Relaxed point defects in AsTeSe (C2/m)

Each is one defect in a periodic cell, named by the atoms that it adds and removes. Nearby atoms may have rearranged, and its site needn't be the most stable one. Unless it was free, the lattice is the bulk crystal's, which may come from another functional.

One As vacancy (As15Se16Te16, charge -1), loosely relaxed in r2SCAN+rVV10:
47
Lattice="2.6214 7.9861 -7.5369 -2.6214 7.9861 7.5369 8.4437 0 8.0972" pbc="T T T"
Se 5.513 7.949 -4.205
Se 2.684 10.012 -2.85
Se 2.686 5.979 -2.831
As 5.033 6.168 -2.499
As 5.04 9.835 -2.478
Te 4.375 3.841 -0.373
Te 4.269 7.942 -0.411
Te 4.384 12.001 -0.407
Te 1.188 5.964 0.652
Te 1.173 10.079 0.7
Te 1.044 1.526 0.84
Te 6.699 8.027 0.935
Te 0.999 14.604 0.995
As 0.583 7.99 2.418
As 6.034 5.978 2.873
As 6.055 9.973 2.885
As 0.391 3.824 2.967
As 0.382 12.118 3.025
Se 2.745 3.806 3.203
Se 2.829 7.937 3.155
Se 2.74 12.056 3.212
Se 8.338 5.964 3.473
Se 8.356 9.925 3.466
Se 0.118 5.905 4.576
Se 0.112 10.073 4.61
Se 5.659 3.988 4.825
Se 5.649 8.021 4.813
Se 5.667 12.099 4.86
As 2.433 5.928 5.162
As 2.439 10.019 5.18
As 7.969 4.078 5.36
As 7.952 8.03 5.424
As 7.985 12.057 5.4
Te 1.735 7.936 6.986
Te 7.268 5.971 7.333
Te 7.287 9.958 7.335
Te 7.282 1.929 7.366
Te 7.318 13.972 7.4
Te 4.115 8.019 8.421
Te 4.131 4.034 8.52
Te 4.135 11.985 8.522
As 3.44 9.948 10.422
As 3.415 6.01 10.479
Se 5.742 5.989 11.008
Se 5.753 9.897 11.004
Se 3.069 7.995 12.315
As 5.381 8.038 12.954

One As vacancy (As15Se16Te16, charge -3), relaxed in r2SCAN+rVV10:
47
Lattice="2.6214 7.9861 -7.5369 -2.6214 7.9861 7.5369 8.4437 0 8.0972" pbc="T T T"
Se 5.548 7.863 -4.24
Se 2.688 10.036 -3.029
Se 2.739 5.951 -2.859
As 5.009 9.795 -2.589
As 5.084 6.123 -2.512
Te 4.29 7.94 -0.519
Te 4.351 11.904 -0.465
Te 4.394 3.904 -0.351
Te 1.196 2.158 0.596
Te 1.185 6.072 0.725
Te 1.21 10.064 0.708
Te 6.659 8.031 0.91
Te 1.03 14.356 0.995
As 0.447 3.824 2.618
As 0.511 8.06 2.661
As 0.47 12.323 2.676
As 6.063 5.937 2.913
As 6.045 9.973 2.913
Se 2.765 3.916 3.171
Se 2.822 7.941 3.186
Se 2.776 11.972 3.216
Se 8.362 9.843 3.428
Se 8.351 5.96 3.487
Se 0.087 6.08 4.618
Se 0.098 9.964 4.633
Se 5.618 4.04 4.847
Se 5.666 8.009 4.824
Se 5.663 11.991 4.881
As 2.38 5.897 5.143
As 2.384 10.038 5.175
As 7.996 8.004 5.351
As 7.903 3.962 5.515
As 7.963 12.039 5.509
Te 1.778 7.905 7.09
Te 7.236 1.989 7.391
Te 7.28 5.973 7.387
Te 7.322 9.915 7.359
Te 7.298 13.873 7.434
Te 4.071 4.062 8.524
Te 4.1 7.993 8.568
Te 4.147 11.909 8.56
As 3.381 6.024 10.516
As 3.398 9.924 10.479
Se 5.709 5.979 11.101
Se 5.706 9.887 11.105
Se 3.04 7.978 12.382
As 5.377 8 12.993

One As vacancy (As15Se16Te16, charge -5), relaxed in r2SCAN+rVV10:
47
Lattice="2.6214 7.9861 -7.5369 -2.6214 7.9861 7.5369 8.4437 0 8.0972" pbc="T T T"
Se 5.532 7.916 -4.201
Se 2.652 6.046 -2.865
Se 2.636 10.186 -2.846
As 5.122 9.851 -2.62
As 5.007 6.169 -2.493
Te 4.278 7.975 -0.45
Te 4.399 11.953 -0.458
Te 4.321 3.879 -0.33
Te 1.131 2.228 0.725
Te 1.2 6.121 0.709
Te 1.152 10.099 0.761
Te 6.67 7.954 0.931
Te 0.963 14.41 0.998
As 0.535 8.099 2.585
As 0.314 12.418 2.692
As 6.026 5.984 2.878
As 0.268 3.921 2.967
As 5.932 10.109 2.975
As 5.884 13.827 3.098
Se 2.828 7.971 3.167
Se 2.633 12.077 3.219
Se 2.76 3.866 3.257
Se 8.313 5.995 3.436
Se 8.307 9.93 3.437
Se 0.175 6.009 4.676
Se 0.051 9.944 4.679
Se 5.481 12.007 4.689
Se 5.639 3.981 4.848
Se 5.627 8.025 4.85
As 8.404 11.918 5.15
As 2.503 5.898 5.168
As 2.34 10.09 5.188
As 7.934 3.872 5.424
As 7.933 7.987 5.443
Te 1.848 7.951 7.066
Te 7.449 13.752 7.241
Te 7.316 1.91 7.34
Te 7.326 5.908 7.345
Te 7.31 9.894 7.367
Te 4.218 8.011 8.474
Te 4.102 11.949 8.54
Te 4.098 4.024 8.56
As 3.49 9.849 10.389
Se 5.772 9.908 11.026
Se 5.808 5.773 11.055
Se 3.108 7.888 12.371
As 5.422 7.832 13.028

One As vacancy (As15Se16Te16, charge -2, atomic moments summing to 0.6 μB), relaxed in r2SCAN+rVV10:
47
Lattice="2.6214 7.9861 -7.5369 -2.6214 7.9861 7.5369 8.4437 0 8.0972" pbc="T T T"
Se 5.523 7.891 -4.216
Se 2.702 5.946 -2.86
Se 2.673 10.026 -2.927
As 5.042 6.129 -2.486
As 5.008 9.797 -2.532
Te 4.26 7.923 -0.462
Te 4.36 3.859 -0.383
Te 4.364 11.934 -0.432
Te 1.196 5.958 0.693
Te 1.205 10.062 0.709
Te 1.055 1.832 0.79
Te 6.662 8.033 0.92
Te 1.061 14.391 0.998
As 0.557 8.01 2.589
As 0.422 3.789 2.744
As 0.457 12.26 2.766
As 6.048 5.978 2.885
As 6.049 9.997 2.916
Se 2.758 3.851 3.193
Se 2.849 7.925 3.171
Se 2.783 11.996 3.219
Se 8.361 9.893 3.445
Se 8.344 5.973 3.469
Se 0.102 6.025 4.585
Se 0.114 9.983 4.579
Se 5.647 4.022 4.838
Se 5.668 8.027 4.82
Se 5.668 12.045 4.876
As 2.397 5.901 5.149
As 2.409 10.03 5.15
As 7.948 4.048 5.432
As 7.99 8.043 5.376
As 7.974 12.072 5.476
Te 1.77 7.92 7.043
Te 7.242 2.001 7.364
Te 7.289 5.981 7.361
Te 7.319 9.945 7.351
Te 7.313 13.923 7.43
Te 4.097 4.075 8.525
Te 4.11 8.013 8.511
Te 4.116 11.94 8.534
As 3.398 6.04 10.502
As 3.407 9.951 10.455
Se 5.724 5.999 11.063
Se 5.721 9.905 11.055
Se 3.052 7.997 12.368
As 5.378 8.038 12.973

One Te vacancy (As16Se16Te15, charge -2), loosely relaxed in r2SCAN+rVV10:
47
Lattice="2.6214 7.9861 -7.5369 -2.6214 7.9861 7.5369 8.4437 0 8.0972" pbc="T T T"
As 3.097 7.962 -4.835
Se 5.418 7.975 -4.343
Se 2.728 6.003 -2.897
Se 2.733 10.016 -2.848
Te 4.394 3.92 -0.438
Te 4.396 12.007 -0.412
Te 1.104 14.023 0.742
Te 1.106 2.012 0.771
Te 1.213 5.996 0.824
Te 1.26 9.983 0.777
Te 6.245 8.014 0.873
As 0.38 4.033 2.727
As 0.416 11.865 2.662
As 6.042 6.108 2.812
As 0.349 7.885 2.79
As 6.005 9.853 2.792
As 5.893 13.845 3.073
Se 2.828 12.091 3.235
Se 2.778 3.902 3.289
Se 2.821 7.935 3.309
Se 8.341 5.99 3.488
Se 8.349 9.991 3.521
Se 0.071 6.031 4.561
Se 0.145 9.986 4.559
Se 5.634 12.125 4.846
Se 5.621 3.961 4.922
Se 5.672 8.012 4.879
As 2.425 13.756 5.023
As 2.446 2.187 5.053
As 2.57 6.082 5.182
As 2.499 9.817 5.158
As 8.029 8.096 5.349
As 7.922 4.015 5.427
As 8.076 12.042 5.379
Te 1.809 7.95 7.065
Te 7.242 13.958 7.326
Te 7.251 1.981 7.356
Te 7.345 5.97 7.392
Te 7.358 10.001 7.385
Te 4.154 8.07 8.516
Te 4.123 12.071 8.531
Te 4.107 4.003 8.589
As 3.404 9.931 10.511
Se 5.736 9.936 11.012
Se 5.773 5.973 11.092
Se 3.038 8.005 12.349
As 5.374 7.94 12.931

One Te vacancy (As16Se16Te15, charge -4), loosely relaxed in r2SCAN+rVV10:
47
Lattice="2.6214 7.9861 -7.5369 -2.6214 7.9861 7.5369 8.4437 0 8.0972" pbc="T T T"
As 3.135 7.997 -4.99
Se 5.437 7.985 -4.334
Se 2.697 5.89 -2.876
Se 2.62 10.167 -2.911
Te 4.402 3.878 -0.46
Te 4.354 11.905 -0.502
Te 1.311 6.107 0.635
Te 1.157 14.059 0.737
Te 1.233 10.04 0.758
Te 1.109 2.069 0.857
Te 6.278 8.006 0.959
As 0.573 7.983 2.421
As 5.938 6.083 2.835
As 5.909 9.885 2.85
As 0.113 3.913 3.033
As 0.129 11.997 3.059
As 5.87 13.832 3.108
As 5.892 2.089 3.202
Se 2.833 8.01 3.179
Se 2.879 3.767 3.317
Se 8.315 5.923 3.401
Se 8.281 10.039 3.387
Se 2.902 12.13 3.37
Se 0.104 5.984 4.616
Se 0.127 10.11 4.637
As 2.685 2.06 4.894
Se 5.739 3.892 4.914
Se 5.639 8.035 4.911
Se 5.685 12.103 4.88
As 8.254 3.984 5.001
As 8.231 11.916 5.001
As 2.534 9.929 5.129
As 2.518 13.722 5.075
As 2.402 5.911 5.226
As 7.9 8.012 5.643
Te 1.797 7.97 7.065
Te 7.344 1.99 7.346
Te 7.32 13.936 7.33
Te 7.372 5.974 7.37
Te 7.311 9.971 7.46
Te 4.122 8.034 8.507
Te 3.975 4.022 8.605
Te 4.044 12.086 8.603
Se 5.714 5.823 10.938
Se 5.738 10.099 10.952
Se 3.063 8.059 12.46
As 5.354 7.946 13.172

One Te vacancy (As16Se16Te15, charge -5, atomic moments summing to 0.5 μB), loosely relaxed in r2SCAN+rVV10:
47
Lattice="2.6214 7.9861 -7.5369 -2.6214 7.9861 7.5369 8.4437 0 8.0972" pbc="T T T"
As 3.013 7.949 -4.749
Se 5.483 8.004 -4.563
Se 2.599 6.09 -3.071
Se 2.677 10 -3.025
Te 4.501 4.029 -0.49
Te 4.42 11.903 -0.509
Te 1.297 6.168 0.697
Te 1.188 2.05 0.754
Te 1.175 10.029 0.79
Te 1.121 14.003 0.758
Te 6.177 8.091 0.922
As 0.419 8.017 2.584
As 5.926 6.113 2.739
As 0.297 12.23 2.751
As 0.292 3.759 2.875
As 5.898 9.853 2.918
Se 2.814 3.84 3.12
As 5.812 13.862 3.143
Se 2.825 8.027 3.224
Se 2.773 12.164 3.233
As 5.666 1.95 3.448
Se 8.238 6.02 3.481
Se 8.249 10.034 3.48
As 3.063 1.888 4.512
Se 0.11 5.954 4.594
Se 0.144 9.998 4.589
Se 5.601 8.073 4.894
Se 5.557 12.275 5.018
Se 5.66 3.957 5.054
As 2.471 9.702 5.077
As 2.826 13.606 5.124
As 2.44 5.858 5.263
As 8.134 11.976 5.278
As 8.047 3.87 5.355
As 7.972 7.918 5.439
Te 1.823 7.91 7.059
Te 7.375 1.987 7.325
Te 7.286 13.907 7.316
Te 7.384 6.005 7.379
Te 7.329 9.974 7.364
Te 4.043 8.167 8.636
Te 3.982 4.091 8.68
Te 4.107 12.113 8.651
Se 5.729 5.929 11.087
Se 5.756 9.932 11.137
Se 3.095 8.066 12.556
As 5.548 7.978 12.871

One Se vacancy (As16Se15Te16, charge +2), relaxed in r2SCAN+rVV10:
47
Lattice="2.6214 7.9861 -7.5369 -2.6214 7.9861 7.5369 8.4437 0 8.0972" pbc="T T T"
As 3.848 7.969 -4.709
Se 2.803 6.269 -3.072
Se 2.813 9.811 -3.078
As 5.065 10.072 -2.353
As 5.03 5.931 -2.243
Te 4.371 3.984 -0.489
Te 4.378 11.898 -0.468
Te 4.383 7.943 -0.378
Te 1.106 1.92 0.729
Te 1.129 6.004 0.677
Te 1.119 10.01 0.697
Te 1.203 14.012 0.739
Te 6.723 8.031 1.079
As 0.491 3.949 2.589
As 0.485 11.963 2.61
As 0.42 7.939 2.668
As 5.984 6.02 2.938
As 5.989 10.029 2.983
Se 2.798 3.931 3.194
Se 2.748 7.945 3.217
Se 2.793 11.932 3.211
Se 8.289 5.949 3.546
Se 8.293 9.961 3.574
Se 0.094 5.997 4.59
Se 0.086 10.034 4.588
Se 5.619 3.958 4.863
Se 5.563 8.041 4.883
Se 5.609 12.048 4.887
As 2.42 9.97 5.041
As 2.423 6.039 5.084
As 7.929 4.07 5.402
As 7.86 8.037 5.47
As 7.916 11.992 5.473
Te 1.772 7.93 7.119
Te 7.217 1.927 7.376
Te 7.178 5.934 7.39
Te 7.173 9.978 7.405
Te 7.251 13.994 7.433
Te 4.106 3.983 8.533
Te 4.132 8.002 8.528
Te 4.09 12.08 8.543
As 3.41 6.03 10.5
As 3.396 9.973 10.508
Se 5.717 5.921 11.041
Se 5.706 9.957 11.048
Se 3.004 7.999 12.371
As 5.313 8.004 12.978

One Se vacancy (As16Se15Te16, charge -2), loosely relaxed in r2SCAN+rVV10:
47
Lattice="2.6214 7.9861 -7.5369 -2.6214 7.9861 7.5369 8.4437 0 8.0972" pbc="T T T"
As 3.252 7.979 -4.71
Se 2.731 6.086 -2.95
Se 2.67 9.995 -2.935
As 4.934 10.118 -2.337
As 4.936 5.919 -2.125
Te 4.302 7.957 -0.408
Te 4.373 4.046 -0.297
Te 4.367 11.8 -0.33
Te 1.137 5.984 0.729
Te 1.111 10.026 0.715
Te 1.227 1.946 0.764
Te 1.257 14.039 0.83
Te 6.679 8.058 0.979
As 0.516 3.935 2.467
As 0.538 12.01 2.509
As 6.095 6.001 2.798
As 6.04 10.082 2.927
Se 2.777 4.007 3.23
Se 2.802 11.794 3.244
As -0.124 8.02 3.309
Se 8.377 6.038 3.439
Se 2.786 7.969 3.403
Se 8.37 9.87 3.423
Se 0.065 6.062 4.782
Se 5.721 8.011 4.792
Se 0.053 9.976 4.782
Se 5.658 3.907 4.852
Se 5.659 12.052 4.855
As 2.464 9.875 5.034
As 2.483 6.17 5.097
As 8.074 7.997 5.153
As 7.907 3.994 5.645
As 7.898 11.985 5.673
Te 1.726 7.905 7.156
Te 7.38 1.908 7.324
Te 7.261 9.927 7.334
Te 7.247 5.949 7.398
Te 7.318 13.901 7.505
Te 4.236 12.112 8.414
Te 4.186 3.964 8.467
Te 4.088 8.032 8.51
As 3.337 6.169 10.453
As 3.26 9.887 10.579
Se 5.711 6.004 10.872
Se 5.704 9.888 10.857
Se 2.853 8.033 12.138
As 5.801 7.983 12.368

One Se vacancy (As16Se15Te16, charge -4), loosely relaxed in r2SCAN+rVV10:
47
Lattice="2.6214 7.9861 -7.5369 -2.6214 7.9861 7.5369 8.4437 0 8.0972" pbc="T T T"
As 3.29 7.983 -4.924
Se 2.78 5.922 -2.882
Se 2.678 10.159 -2.912
As 5.047 5.883 -2.161
Te 4.459 3.901 -0.471
Te 4.365 7.887 -0.458
Te 4.407 11.775 -0.458
Te 1.138 1.973 0.832
Te 1.121 6.065 0.794
Te 1.111 10.063 0.768
Te 1.245 14.056 0.855
Te 6.687 8.06 1.025
As 0.318 4.094 2.695
As 0.174 7.95 2.826
As 0.34 11.898 2.857
As 6.033 10.045 2.951
As 5.795 2.168 3.068
As 5.864 5.963 3.135
Se 2.715 4.027 3.198
Se 2.8 11.733 3.221
Se 2.882 7.869 3.308
Se 8.352 9.843 3.444
Se 8.383 5.846 3.505
Se -0.021 6.122 4.503
Se 0.075 9.973 4.586
Se 5.49 4 4.774
Se 5.722 7.901 4.894
As 2.611 9.888 4.936
Se 5.639 12.004 4.915
As 2.385 2.182 5.028
As 2.624 6.133 5.005
As 8.284 3.967 5.214
As 8.107 7.912 5.329
As 7.936 12.052 5.503
Te 1.755 7.855 7.084
Te 7.338 1.984 7.295
Te 7.372 5.879 7.259
Te 7.33 9.902 7.282
Te 7.337 13.938 7.407
Te 4.065 4.056 8.612
Te 4.063 8.021 8.567
Te 4.105 12.047 8.617
As 3.284 6.199 10.474
Se 5.629 6.042 11.005
Se 5.747 9.969 11.043
Se 2.971 8.106 12.339
As 5.413 8.105 12.824

One Se vacancy (As16Se15Te16, charge +1, atomic moments summing to 0.6 μB), relaxed in r2SCAN+rVV10:
47
Lattice="2.6214 7.9861 -7.5369 -2.6214 7.9861 7.5369 8.4437 0 8.0972" pbc="T T T"
As 3.672 7.974 -4.763
Se 2.788 6.175 -3.061
Se 2.779 9.871 -3.076
As 5.042 10.051 -2.386
As 5.016 5.927 -2.257
Te 4.384 4 -0.468
Te 4.384 11.865 -0.474
Te 4.357 7.938 -0.406
Te 1.188 1.993 0.693
Te 1.14 6.021 0.689
Te 1.13 9.993 0.698
Te 1.252 13.978 0.713
Te 6.702 8.023 1.047
As 0.492 3.941 2.564
As 0.495 11.98 2.592
As 0.419 7.946 2.672
As 5.988 6.019 2.951
As 5.99 10.025 2.968
Se 2.796 3.938 3.189
Se 2.747 7.94 3.23
Se 2.798 11.909 3.208
Se 8.288 5.969 3.553
Se 8.292 9.945 3.563
Se 0.091 6.003 4.578
Se 0.079 10.037 4.579
Se 5.624 3.983 4.875
Se 5.567 8.037 4.883
Se 5.613 12.038 4.885
As 2.406 6.034 5.104
As 2.399 9.967 5.057
As 7.933 4.046 5.445
As 7.868 8.026 5.462
As 7.92 12 5.473
Te 1.762 7.917 7.145
Te 7.252 1.943 7.384
Te 7.188 5.943 7.407
Te 7.183 9.974 7.414
Te 7.288 13.99 7.429
Te 4.108 3.993 8.538
Te 4.133 8.012 8.546
Te 4.104 12.072 8.556
As 3.412 6.033 10.499
As 3.401 9.988 10.517
Se 5.716 5.917 11.055
Se 5.709 9.973 11.063
Se 3.019 8.006 12.388
As 5.33 8.016 12.99

One interstitial As atom (As17Se16Te16, charge +1), loosely relaxed in r2SCAN+rVV10:
49
Lattice="2.6214 7.9861 -7.5369 -2.6214 7.9861 7.5369 8.4437 0 8.0972" pbc="T T T"
As 3.168 7.997 -4.842
Se 5.47 7.957 -4.253
Se 2.732 10.014 -3.009
Se 2.755 6.055 -2.932
As 5.052 10.105 -2.369
As 5.055 6.044 -2.324
Te 4.13 11.972 -0.486
Te 4.356 3.957 -0.398
Te 4.314 7.915 -0.381
Te 1.229 6.048 0.734
Te 1.167 10.025 0.741
Te 1.189 13.979 0.717
Te 1.304 2.003 0.757
Te 6.699 8.009 0.999
As 0.603 3.966 2.709
As 0.504 7.96 2.715
As 0.502 11.981 2.686
As 5.94 10.021 2.874
As 6.041 5.977 2.955
Se 2.809 7.918 3.28
Se 2.803 11.935 3.257
Se 3.064 3.944 3.418
Se 8.295 10.003 3.5
Se 8.364 5.945 3.581
Se 0.114 5.972 4.552
Se 0.117 10.007 4.617
Se 5.692 8.086 4.84
Se 5.585 12.011 4.844
Se 5.719 4.007 4.882
As 2.425 5.952 5.177
As 2.423 9.999 5.198
As 8.071 4.008 5.365
As 7.929 7.856 5.621
As 7.812 11.962 5.681
Te 1.702 7.971 7.122
Te 7.284 5.94 7.405
Te 7.337 1.976 7.467
Te 7.211 9.924 7.473
Te 7.205 13.952 7.489
Te 3.97 4.022 8.413
Te 4.071 8.015 8.531
Te 4.104 12.008 8.559
As 6.52 3.922 9.795
As 3.357 5.979 10.39
As 3.409 10.022 10.528
Se 5.731 5.919 11.032
Se 5.734 9.945 11.123
Se 3.046 7.982 12.389
As 5.301 8.078 13.109

One interstitial As atom (As17Se16Te16, charge +3), loosely relaxed in r2SCAN+rVV10:
49
Lattice="2.6214 7.9861 -7.5369 -2.6214 7.9861 7.5369 8.4437 0 8.0972" pbc="T T T"
As 3.076 7.776 -4.836
Se 5.367 7.944 -4.219
Se 2.705 6.006 -2.902
Se 2.65 9.914 -2.635
As 5.031 5.92 -2.324
As 5.026 9.824 -2.199
Te 4.316 3.962 -0.375
Te 4.352 7.885 -0.342
Te 4.395 11.93 -0.291
Te 1.058 2.045 0.674
Te 0.957 5.965 0.681
Te 1.167 13.995 0.739
Te 6.859 8.05 0.82
Te 1.149 9.986 0.763
As 6.101 6.013 2.749
As 0.442 8.108 2.664
As 6.193 10.032 2.73
As 0.457 11.933 2.735
Se 2.657 3.916 3.315
Se 2.724 7.906 3.33
Se 2.768 11.913 3.32
Se 8.403 5.977 3.368
Se 8.5 9.954 3.362
As 0.39 3.991 3.66
Se 5.731 8.131 4.646
Se 0.077 10.017 4.622
Se 5.668 4.071 4.659
Se 5.751 12.041 4.676
Se 0.037 6.066 4.884
As 7.977 4.028 5.229
As 2.399 10.018 5.216
As 2.396 6.109 5.35
As 8.019 7.965 5.269
As 8.007 11.971 5.384
Te 7.244 1.925 7.124
Te 7.192 6.107 7.112
Te 1.674 8.003 7.221
Te 7.304 9.962 7.263
Te 7.304 13.963 7.272
Te 4.256 4.068 8.352
Te 4.187 8.065 8.383
Te 4.178 12.037 8.384
As 7.715 3.866 9.513
As 3.536 5.966 10.277
As 3.457 9.998 10.329
Se 5.849 6.031 10.879
Se 5.77 10.002 10.915
Se 3.084 8.015 12.193
As 5.385 7.971 12.768

One interstitial As atom (As17Se16Te16, charge -1), loosely relaxed in r2SCAN+rVV10:
49
Lattice="2.6214 7.9861 -7.5369 -2.6214 7.9861 7.5369 8.4437 0 8.0972" pbc="T T T"
As 3.019 8.158 -4.997
Se 2.85 6.004 -3.014
Se 2.756 10.008 -2.91
As 5.113 9.85 -2.467
Te 4.445 7.788 -0.57
Te 4.219 3.794 -0.298
Te 4.277 11.927 -0.261
Te 0.944 2.079 0.623
Te 1.164 6.01 0.748
Te 1.126 9.914 0.74
Te 1.186 13.97 0.787
Te 6.733 8.103 0.947
As 0.457 7.927 2.739
As 0.439 11.926 2.687
As 2.801 0.743 2.78
As 0.447 4.067 2.777
Se 3.444 14.435 2.815
As 6.044 6.146 2.933
As 6.081 10.131 2.867
Se 2.771 4.01 3.282
Se 2.758 7.867 3.347
Se 2.696 11.539 3.335
Se 8.35 6.016 3.486
Se 8.377 9.997 3.471
Se 0.096 5.946 4.683
Se -0.016 9.863 4.705
Se 5.623 4.162 4.824
Se 5.66 8.116 4.828
Se 5.687 12.129 4.807
As 2.489 13.544 5.159
As 2.402 5.855 5.344
As 2.289 9.745 5.317
As 7.916 4.169 5.444
As 7.961 8.193 5.416
As 8.003 12.25 5.425
Te 1.604 7.809 7.208
Te 7.049 2.126 7.279
Te 7.26 6.06 7.398
Te 7.233 10.008 7.385
Te 7.251 14.02 7.412
Te 4.11 4.127 8.523
Te 4.061 8.131 8.491
Te 4.028 12.071 8.524
As 3.411 10.104 10.444
As 3.524 6.154 10.536
Se 5.713 10 11.045
Se 5.939 6.061 11.174
Se 3.046 8.013 12.368
As 5.341 8.175 12.984

One interstitial As atom (As17Se16Te16, charge -3), loosely relaxed in r2SCAN+rVV10:
49
Lattice="2.6214 7.9861 -7.5369 -2.6214 7.9861 7.5369 8.4437 0 8.0972" pbc="T T T"
As 3.11 7.994 -4.895
Se 5.438 7.823 -4.405
Se 2.769 5.981 -2.977
Se 2.72 9.976 -2.996
As 5.099 5.995 -2.491
Te 4.391 3.884 -0.485
Te 4.351 7.774 -0.429
Te 4.278 11.812 -0.45
Te 1.106 9.888 0.71
Te 1.158 13.949 0.687
Te 1.128 2.037 0.764
Te 1.157 5.951 0.759
Te 6.676 7.957 1.027
As 0.499 11.899 2.624
As 0.449 7.828 2.716
As 0.35 4.048 2.779
As 6.012 6.05 3.045
As 5.959 10.042 2.966
Se 2.81 11.904 3.133
Se 2.978 7.83 3.326
Se 3.056 3.891 3.38
Se 8.327 5.907 3.628
Se 8.259 9.705 3.579
Se 0.21 5.951 4.594
Se 0.133 9.96 4.571
Se 5.767 11.978 4.831
Se 5.666 3.989 4.932
Se 5.578 7.902 4.972
As 2.466 2.18 5.092
As 2.57 6.012 5.108
As 2.453 9.877 5.121
As 8.171 11.792 5.305
As 8.014 4.047 5.507
As 7.858 7.966 5.707
Te 1.672 7.976 7.018
Te 7.38 13.884 7.171
Te 7.189 1.939 7.481
Te 7.189 5.871 7.455
Te 7.082 9.792 7.579
Te 3.948 7.895 8.589
Te 4.068 12.023 8.556
Te 4.008 4.076 8.684
As 3.372 10.065 10.521
As 6.253 4.637 10.587
As 3.199 5.977 10.585
Se 6.28 7.045 10.634
Se 5.701 10.12 11.102
Se 3.074 8.006 12.409
As 5.411 8.174 12.959

One interstitial As atom (As17Se16Te16, charge -2, atomic moments summing to 0.5 μB), loosely relaxed in r2SCAN+rVV10:
49
Lattice="2.6214 7.9861 -7.5369 -2.6214 7.9861 7.5369 8.4437 0 8.0972" pbc="T T T"
As 3.018 8.163 -4.972
Se 2.849 6.001 -3.001
Se 2.764 10.013 -2.946
As 5.193 9.886 -2.564
Te 4.449 7.807 -0.594
Te 4.222 3.79 -0.317
Te 4.278 11.918 -0.28
Te 0.95 2.077 0.652
Te 1.15 6.007 0.75
Te 1.12 9.914 0.76
Te 1.163 13.972 0.799
Te 6.713 8.096 0.958
As 2.879 0.794 2.732
As 0.454 7.918 2.727
As 0.426 11.931 2.72
As 0.385 4.04 2.804
Se 3.444 14.457 2.819
As 6.02 6.099 2.93
As 6.064 10.11 2.881
Se 2.772 3.998 3.273
Se 2.754 7.87 3.343
Se 2.698 11.555 3.352
Se 8.344 5.985 3.47
Se 8.37 9.987 3.46
Se 0.098 5.933 4.68
Se -0.02 9.87 4.697
Se 5.617 4.118 4.819
Se 5.663 8.105 4.829
Se 5.679 12.123 4.819
As 2.498 13.563 5.186
As 2.412 5.84 5.34
As 2.316 9.754 5.309
As 7.976 4.12 5.374
As 7.967 8.172 5.418
As 7.996 12.277 5.414
Te 1.621 7.807 7.198
Te 7.072 2.135 7.274
Te 7.268 6.051 7.368
Te 7.248 9.991 7.377
Te 7.241 14.009 7.406
Te 4.087 4.139 8.542
Te 4.045 8.143 8.537
Te 4.007 12.052 8.55
As 3.511 6.165 10.538
As 3.273 10.079 10.538
Se 5.741 10.028 11.11
Se 5.946 6.064 11.16
Se 3.047 8.078 12.371
As 5.386 8.239 12.958

One interstitial Te atom (As16Se16Te17, charge +2), loosely relaxed in r2SCAN+rVV10:
49
Lattice="2.6214 7.9861 -7.5369 -2.6214 7.9861 7.5369 8.4437 0 8.0972" pbc="T T T"
As 3.214 8.024 -4.909
Se 5.5 7.955 -4.268
Se 2.761 10.047 -3.107
Se 2.743 6.096 -3
As 5.033 6.038 -2.366
As 5.038 10.067 -2.369
Te 3.977 11.981 -0.593
Te 4.336 3.973 -0.41
Te 4.305 7.959 -0.436
Te 1.49 1.984 0.715
Te 1.409 6.136 0.684
Te 1.179 10.054 0.686
Te 1.201 13.994 0.661
Te 6.651 8.016 1.012
As 0.839 4.014 2.618
As 0.539 7.987 2.635
As 0.493 12.009 2.627
As 5.843 9.941 2.919
As 6.003 5.92 2.99
Se 2.789 11.958 3.239
Se 2.831 7.961 3.262
Se 3.14 3.964 3.378
Se 8.345 5.947 3.543
Se 8.213 9.843 3.466
Se 0.12 5.988 4.445
Se 0.098 10.013 4.551
Se 5.57 12.005 4.842
Se 5.754 4.01 4.943
Se 5.6 8.006 4.91
As 2.394 6.012 5.169
As 2.393 10.025 5.169
As 8.113 4.028 5.318
As 7.894 8.024 5.453
As 7.813 11.948 5.623
Te 1.676 7.975 7.092
Te 7.427 5.982 7.416
Te 7.209 9.947 7.433
Te 7.227 13.934 7.417
Te 7.492 1.869 7.465
Te 3.695 3.993 8.417
Te 4.037 8.002 8.525
Te 4.084 12.012 8.548
Te 6.592 3.912 9.405
As 3.279 5.986 10.426
As 3.393 10.015 10.508
Se 5.667 5.999 11.015
Se 5.727 9.931 11.065
Se 2.993 8.016 12.404
As 5.294 7.96 12.894

One interstitial Te atom (As16Se16Te17, charge +4), loosely relaxed in r2SCAN+rVV10:
49
Lattice="2.6214 7.9861 -7.5369 -2.6214 7.9861 7.5369 8.4437 0 8.0972" pbc="T T T"
As 3.135 8.141 -5.088
Se 5.452 8.056 -4.389
Se 2.621 10.248 -2.968
Se 2.9 5.994 -2.891
Te 2.953 8.229 -1.161
Te 4.36 12.138 -0.364
Te 4.504 4.007 -0.181
Te 1.17 14.159 0.64
Te 1.072 2.156 0.694
Te 0.945 6.044 0.737
Te 1.302 10.118 0.73
Te 6.587 7.843 0.946
Te 4.083 6.714 1.127
As 0.426 4.182 2.608
As 0.644 12.18 2.624
As 0.519 8.131 2.827
As 6.323 5.698 3.015
As 6.08 9.781 3.057
Se 2.982 12.226 3.239
Se 2.745 3.998 3.264
Se 2.906 8.22 3.328
Se 8.407 9.77 3.538
Se 8.593 5.725 3.706
Se 0.158 6.236 4.604
Se 0.214 10.177 4.614
As 2.683 14.142 4.764
Se 5.67 3.9 4.876
Se 5.731 7.864 4.863
Se 5.695 11.823 4.879
As 2.322 2.375 5.091
As 2.429 6.153 5.333
As 2.496 10.154 5.286
As 8.041 7.755 5.43
As 7.961 3.73 5.518
As 8.009 11.816 5.475
Te 1.832 8.131 7.171
Te 7.095 5.809 7.34
Te 7.13 1.737 7.432
Te 7.387 9.851 7.431
Te 7.199 13.767 7.404
Te 4.136 3.92 8.527
Te 4.213 7.903 8.567
Te 4.333 11.796 8.598
As 3.498 5.792 10.454
As 3.482 9.751 10.544
Se 5.779 5.856 11.094
Se 5.775 9.812 11.166
Se 3.024 7.941 12.443
As 5.322 7.772 13.029
